Relaxed crystal structures

Li5InSn (R3m), relaxed in r2SCAN+rVV10:
{"group": "R3m", "cell": {"a": 4.681, "c": 19.944}, "sites": [["Li", "3a", 0, 0, 0], ["Li", "3a", 0, 0, 0.1365], ["Li", "3a", 0, 0, 0.2895], ["Li", "3a", 0, 0, 0.4325], ["Li", "3a", 0, 0, 0.5779], ["In", "3a", 0, 0, 0.8594], ["Sn", "3a", 0, 0, 0.7159]]}

Pd5Au2Sn (I4/mmm), relaxed in r2SCAN+rVV10:
{"group": "I4/mmm", "cell": {"a": 4.102, "c": 15.07}, "sites": [["Pd", "2a", 0, 0, 0], ["Pd", "8g", 0, 0.5, 0.1223], ["Au", "4e", 0, 0, 0.2489], ["Sn", "2b", 0, 0, 0.5]]}

Ba4Sn2Bi5 (I4/mmm), relaxed in r2SCAN+rVV10:
{"group": "I4/mmm", "cell": {"a": 4.811, "c": 38.936}, "sites": [["Ba", "4e", 0, 0, 0.4446], ["Ba", "4e", 0, 0, 0.1665], ["Sn", "4d", 0, 0.5, 0.25], ["Bi", "2a", 0, 0, 0], ["Bi", "4e", 0, 0, 0.0805], ["Bi", "4e", 0, 0, 0.3121]]}
